Relaxed surfaces of Cu2CdSnSeS3 (Cm)

Miller indices refer to the conventional cell with roughly a = 8.0 Å, b = 8.1 Å, c = 6.9 Å, beta = 125.6°. A slab's termination, or an adsorbate's site, needn't be the most stable one. Unless it was free, the lattice is the bulk crystal's, which may come from another functional.

A (221) slab (6 Cd, 12 Cu, 18 S, 6 Se and 6 Sn atoms), relaxed in r2SCAN+rVV10 with the first 16 atoms held:
48
Lattice="5.6009 0 0 0.0154 15.5793 0 0 0 24.3993" pbc="T T F"
S 5.573 0.939 11.103
Se 0.052 8.624 11.099
Cu 4.295 14.63 11.099
Sn 4.232 2.926 11.225
Cu 4.133 6.73 11.207
Cd 4.192 10.778 11.221
S 5.559 4.93 11.346
S 0.084 12.805 11.263
Cu 1.495 4.835 13.053
S 2.787 6.723 13.057
Se 2.867 14.409 13.054
Cd 1.391 0.983 13.176
S 2.884 3.01 13.218
Sn 1.446 8.71 13.179
Cu 1.348 12.514 13.161
S 2.773 10.714 13.3
S 5.555 5.002 6.987
Sn 4.161 7.064 7.148
Se 0.027 12.671 7.086
S 0.205 1.325 7.168
S 0.168 8.897 7.33
Cu 4.709 3.144 7.727
Cd 4.539 14.967 7.776
Cu 4.597 10.671 7.868
Cu 1.214 0.927 9.113
Se 2.805 2.827 9.125
Cd 1.288 5.044 9.107
Cu 1.506 8.743 9.128
S 2.777 10.64 9.105
Sn 1.418 12.676 9.192
S 2.903 6.978 9.334
S 2.688 14.757 9.448
Se 0.039 4.625 14.986
S 5.529 12.439 14.961
Cu 4.082 2.736 15.169
S 0.058 8.877 15.184
Cu 4.094 10.65 15.234
Sn 4.267 14.516 15.191
S 5.573 0.993 15.297
Cd 4.162 6.828 15.255
Cu 1.828 0.875 16.503
Cu 1.8 8.553 16.543
Cd 1.833 12.274 16.592
Sn 1.641 4.598 16.962
S 2.992 2.636 17.135
S 2.851 14.545 17.13
S 2.713 6.735 17.362
Se 3.129 10.277 17.374

A (221) slab (6 Cd, 12 Cu, 18 S, 6 Se and 6 Sn atoms), relaxed in r2SCAN+rVV10 with the first 16 atoms held:
48
Lattice="5.6009 0 0 0.0154 15.5793 0 0 0 24.3993" pbc="T T F"
S 5.573 0.939 11.103
Se 0.052 8.624 11.099
Cu 4.295 14.63 11.099
Sn 4.232 2.926 11.225
Cu 4.133 6.73 11.207
Cd 4.192 10.778 11.221
S 5.559 4.93 11.346
S 0.084 12.805 11.263
Cu 1.495 4.835 13.053
S 2.787 6.723 13.057
Se 2.867 14.409 13.054
Cd 1.391 0.983 13.176
S 2.884 3.01 13.218
Sn 1.446 8.71 13.179
Cu 1.348 12.514 13.161
S 2.773 10.714 13.3
S 5.565 5.02 7
Sn 4.116 7.062 7.103
Se 0.023 12.662 7.089
S 0.192 1.321 7.174
S 0.154 8.883 7.327
Cu 4.71 3.154 7.718
Cd 4.534 14.956 7.771
Cu 4.593 10.659 7.866
Cu 1.213 0.939 9.116
Se 2.809 2.837 9.12
Cd 1.289 5.067 9.115
Cu 1.499 8.734 9.116
S 2.774 10.637 9.107
Sn 1.419 12.674 9.193
S 2.911 6.985 9.335
S 2.685 14.761 9.446
Se 0.097 4.635 15.003
S 5.523 12.434 14.958
Cu 4.148 2.788 15.134
S 0.033 8.838 15.168
Cu 4.114 10.635 15.237
Sn 4.274 14.528 15.192
S 5.589 0.999 15.309
Cd 4.136 6.737 15.289
Cu 1.858 0.916 16.504
Cu 1.752 8.476 16.534
Cd 1.836 12.286 16.583
S 3.021 2.695 17.072
S 2.843 14.552 17.12
Sn 1.47 4.562 17.211
Se 3.078 10.241 17.329
S 2.719 6.702 17.375

A (221) slab (9 Cd, 18 Cu, 27 S, 9 Se and 9 Sn atoms), relaxed in r2SCAN+rVV10 with the first 24 atoms held:
72
Lattice="5.6009 0 0 0.0154 15.5793 0 0 0 30.2626" pbc="T T F"
Cu 1.495 4.835 13.053
S 2.787 6.723 13.057
Se 2.867 14.409 13.054
Cd 1.391 0.983 13.176
S 2.884 3.01 13.218
Sn 1.446 8.71 13.179
Cu 1.348 12.514 13.161
S 2.773 10.714 13.3
Se 0.066 4.613 15.008
Cu 4.31 10.619 15.008
S 5.603 12.507 15.012
Cu 4.148 2.719 15.116
Cd 4.206 6.767 15.13
Sn 4.262 14.494 15.134
S 0.099 8.794 15.172
S 5.573 0.919 15.255
Cu 1.509 0.824 16.962
S 2.802 2.712 16.966
Se 2.882 10.397 16.963
Sn 1.461 4.698 17.088
Cu 1.362 8.503 17.07
Cd 1.421 12.551 17.085
S 2.914 14.578 17.126
S 2.788 6.703 17.209
S 5.578 5.007 6.96
S 0.197 1.3 7.133
Sn 4.121 7.047 7.086
Se 0.026 12.641 7.078
S 0.17 8.86 7.314
Cu 4.723 3.14 7.677
Cd 4.546 14.94 7.76
Cu 4.601 10.633 7.85
Cu 1.221 0.926 9.076
Se 2.809 2.824 9.066
Cd 1.297 5.07 9.073
Cu 1.52 8.696 9.1
S 2.777 10.615 9.088
Sn 1.424 12.654 9.178
S 2.944 6.96 9.335
S 2.689 14.742 9.428
S 5.596 0.91 11.058
Se 0.054 8.602 11.067
Cu 4.296 14.62 11.069
Sn 4.227 2.926 11.168
Cu 4.161 6.691 11.228
Cd 4.186 10.773 11.195
S 0.012 4.929 11.32
S 0.089 12.802 11.251
Se 0.093 0.588 18.923
Cu 4.321 6.658 18.907
S 0.064 8.488 18.95
Cu 4.156 14.278 19.046
Cd 4.225 2.744 19.071
S 0.087 4.815 19.103
Sn 4.27 10.484 19.092
S 0.018 12.512 19.209
Se 2.937 6.42 20.877
S 2.757 14.218 20.852
Cu 1.366 4.585 21.001
Sn 1.489 0.731 21.07
S 2.853 10.619 21.07
Cu 1.346 12.419 21.14
S 2.807 2.79 21.181
Cd 1.365 8.501 21.204
Cu 4.68 2.71 22.378
Cu 4.579 10.27 22.433
Cd 4.673 14.066 22.476
S 0.253 4.485 22.948
S 0.051 0.764 22.99
Sn 4.292 6.345 23.1
Se 0.315 12.026 23.236
S 5.539 8.49 23.276
